Relaxed structures from a DFT study of CCHCHCHCC adsorbed on Si/Ti-terminated C54-TiSi2(131) (axes a < b < c)

They can include metastable forms and reference structures, such as a clean host or a free molecule. Learned potentials proposed many of the starting structures, and made any amorphous part.

A slab (C6H3Si48Ti24), relaxed in rev-vdW-DF2 with the first 36 atoms held:
81
Lattice="11.2998 0 0 -0.3276 9.7828 0 0 0 25" pbc="T T F"
Ti 2.534 0.134 6.02
Si -0.004 1.211 6
Si 8.731 2.317 6.04
Ti 6.192 3.394 6.02
Si 3.653 4.472 6
Si 1.088 5.578 6.04
Ti 9.849 6.655 6.02
Si 7.311 7.733 6
Si 4.746 8.839 6.04
Si 6.667 0.95 6.575
Si 4.103 2.057 6.615
Ti 1.564 3.134 6.596
Si 10.325 4.211 6.575
Si 7.76 5.317 6.615
Ti 5.221 6.395 6.596
Si 2.682 7.472 6.575
Si 0.117 8.578 6.615
Ti 8.879 9.656 6.596
Si 4.083 0.167 8.302
Si 1.518 1.274 8.342
Ti 10.279 2.351 8.322
Si 7.74 3.428 8.302
Si 5.175 4.535 8.342
Ti 2.636 5.612 8.322
Si 0.098 6.689 8.302
Si 8.832 7.796 8.342
Ti 6.294 8.873 8.322
Si 8.189 1.013 8.918
Ti 5.651 2.09 8.898
Si 3.112 3.168 8.878
Si 0.547 4.274 8.918
Ti 9.308 5.351 8.898
Si 6.769 6.428 8.878
Si 4.204 7.535 8.918
Ti 1.666 8.612 8.898
Si 10.427 9.69 8.878
Si 5.629 0.247 10.618
Ti 3.049 1.293 10.625
Si 0.477 2.389 10.566
Ti 6.705 4.586 10.648
Si 4.171 5.635 10.644
Si 7.856 8.918 10.613
Si 9.238 3.539 10.701
Si 1.619 6.756 10.7
Ti 10.388 7.832 10.663
Ti 5.759 7.612 11.143
Si 0.929 0.008 11.245
Ti 9.702 1.062 11.241
Si 7.218 2.171 11.196
Si 10.889 5.391 11.206
Si 8.308 6.501 11.237
Si 3.269 8.625 11.163
Si 4.584 3.24 11.327
Ti 2.089 4.262 11.35
Si 4.7 1.209 12.836
Si 1.742 2.212 12.835
Si 5.943 5.865 12.795
Ti 7.131 0.287 12.863
Ti 10.761 3.501 12.899
Si 9.338 8.95 12.931
Si 8.296 4.553 13.004
Ti 3.225 6.739 12.961
Si 0.689 7.72 12.957
Ti 2.232 9.697 13.413
Si 8.627 2.179 13.544
Ti 9.845 6.503 13.451
Si 7.314 7.696 13.538
Si 4.803 8.607 13.502
Si 11.06 1.053 13.633
Ti 6.04 3.348 13.638
Si 3.386 4.189 13.592
Si 0.985 5.398 13.629
C 4.82 5.248 14.106
C 3.183 1.54 14.221
C 3.822 2.722 14.682
C 5.608 5.027 15.306
C 4.869 2.685 15.645
H 6.311 5.808 15.619
C 5.653 3.81 15.991
H 5.064 1.733 16.147
H 6.396 3.694 16.782

A slab (C6H3Si48Ti24), relaxed in rev-vdW-DF2 with the first 36 atoms held:
81
Lattice="11.2998 0 0 -0.3276 9.7828 0 0 0 25" pbc="T T F"
Ti 2.534 0.134 6.02
Si -0.004 1.211 6
Si 8.731 2.317 6.04
Ti 6.192 3.394 6.02
Si 3.653 4.472 6
Si 1.088 5.578 6.04
Ti 9.849 6.655 6.02
Si 7.311 7.733 6
Si 4.746 8.839 6.04
Si 6.667 0.95 6.575
Si 4.103 2.057 6.615
Ti 1.564 3.134 6.596
Si 10.325 4.211 6.575
Si 7.76 5.317 6.615
Ti 5.221 6.395 6.596
Si 2.682 7.472 6.575
Si 0.117 8.578 6.615
Ti 8.879 9.656 6.596
Si 4.083 0.167 8.302
Si 1.518 1.274 8.342
Ti 10.279 2.351 8.322
Si 7.74 3.428 8.302
Si 5.175 4.535 8.342
Ti 2.636 5.612 8.322
Si 0.098 6.689 8.302
Si 8.832 7.796 8.342
Ti 6.294 8.873 8.322
Si 8.189 1.013 8.918
Ti 5.651 2.09 8.898
Si 3.112 3.168 8.878
Si 0.547 4.274 8.918
Ti 9.308 5.351 8.898
Si 6.769 6.428 8.878
Si 4.204 7.535 8.918
Ti 1.666 8.612 8.898
Si 10.427 9.69 8.878
Si 5.596 0.224 10.612
Ti 3.029 1.323 10.625
Si 0.504 2.38 10.616
Si 4.162 5.674 10.634
Ti 10.367 7.83 10.644
Si 7.846 8.893 10.602
Si 9.239 3.516 10.689
Ti 6.695 4.58 10.673
Si 1.612 6.76 10.672
Si 7.182 2.143 11.19
Ti 2.067 4.287 11.217
Si 10.874 5.393 11.184
Si 3.212 8.661 11.195
Si 0.93 0.004 11.281
Ti 9.718 1.044 11.263
Si 4.564 3.296 11.253
Si 8.261 6.515 11.292
Ti 5.743 7.573 11.28
Si 4.568 1.315 12.712
Si 0.646 7.791 12.824
Ti 7.179 0.286 12.932
Ti 10.809 3.52 12.873
Si 8.286 4.53 12.939
Si 9.38 8.926 12.931
Si 2 2.455 13.022
Si 5.647 5.668 12.961
Ti 3.15 6.869 13.058
Si 0.029 1.038 13.507
Si 3.593 4.267 13.519
Si 1.095 5.345 13.545
Ti 9.865 6.485 13.464
Si 7.377 7.501 13.486
Si 4.88 8.771 13.456
Ti 2.242 9.729 13.523
Si 8.82 2.18 13.581
Ti 6.139 3.151 13.552
C 7.421 1.697 14.58
C 3.521 8.228 14.569
C 6.266 1.026 14.832
C 3.103 9.124 15.597
C 5.204 1.27 15.721
C 3.97 0.595 15.974
H 2.217 8.83 16.184
H 5.375 2.115 16.402
H 3.363 1.115 16.722

A slab (C6H3Si48Ti24), relaxed in rev-vdW-DF2 with the first 36 atoms held:
81
Lattice="11.2998 0 0 -0.3276 9.7828 0 0 0 25" pbc="T T F"
Ti 2.534 0.134 6.02
Si -0.004 1.211 6
Si 8.731 2.317 6.04
Ti 6.192 3.394 6.02
Si 3.653 4.472 6
Si 1.088 5.578 6.04
Ti 9.849 6.655 6.02
Si 7.311 7.733 6
Si 4.746 8.839 6.04
Si 6.667 0.95 6.575
Si 4.103 2.057 6.615
Ti 1.564 3.134 6.596
Si 10.325 4.211 6.575
Si 7.76 5.317 6.615
Ti 5.221 6.395 6.596
Si 2.682 7.472 6.575
Si 0.117 8.578 6.615
Ti 8.879 9.656 6.596
Si 4.083 0.167 8.302
Si 1.518 1.274 8.342
Ti 10.279 2.351 8.322
Si 7.74 3.428 8.302
Si 5.175 4.535 8.342
Ti 2.636 5.612 8.322
Si 0.098 6.689 8.302
Si 8.832 7.796 8.342
Ti 6.294 8.873 8.322
Si 8.189 1.013 8.918
Ti 5.651 2.09 8.898
Si 3.112 3.168 8.878
Si 0.547 4.274 8.918
Ti 9.308 5.351 8.898
Si 6.769 6.428 8.878
Si 4.204 7.535 8.918
Ti 1.666 8.612 8.898
Si 10.427 9.69 8.878
Si 0.464 2.382 10.517
Si 5.654 0.189 10.574
Ti 3.054 1.291 10.65
Si 7.863 8.888 10.597
Si 9.231 3.537 10.691
Ti 6.704 4.576 10.661
Si 4.16 5.637 10.655
Si 1.609 6.798 10.735
Ti 10.388 7.858 10.695
Ti 9.712 1.051 11.217
Si 7.232 2.143 11.173
Ti 2.052 4.305 11.235
Si 10.876 5.42 11.165
Ti 5.761 7.559 11.198
Si 0.963 0.003 11.325
Si 4.587 3.247 11.274
Si 8.287 6.506 11.255
Si 3.252 8.645 11.253
Si 4.79 1.169 12.7
Si 1.684 2.293 12.734
Ti 7.166 0.235 12.845
Ti 10.745 3.548 12.863
Si 5.792 5.745 12.873
Si 8.284 4.568 13.021
Ti 3.227 6.721 12.982
Si 9.339 8.976 12.951
Si 0.766 7.876 13.095
Ti 9.863 6.538 13.42
Si 8.666 2.162 13.495
Ti 6.114 3.219 13.535
Si 7.292 7.586 13.514
Si 4.813 8.601 13.547
Ti 2.656 0.198 13.573
Si 11.063 1.101 13.64
Si 0.961 5.48 13.58
Si 3.015 4.187 13.654
C 4.67 4.876 14.117
C 2.804 2.429 14.3
C 4.005 1.765 14.481
C 5.154 2.021 15.317
C 5.424 4.566 15.326
H 5.696 1.133 15.658
C 5.623 3.265 15.831
H 6.022 5.356 15.795
H 6.395 3.184 16.603
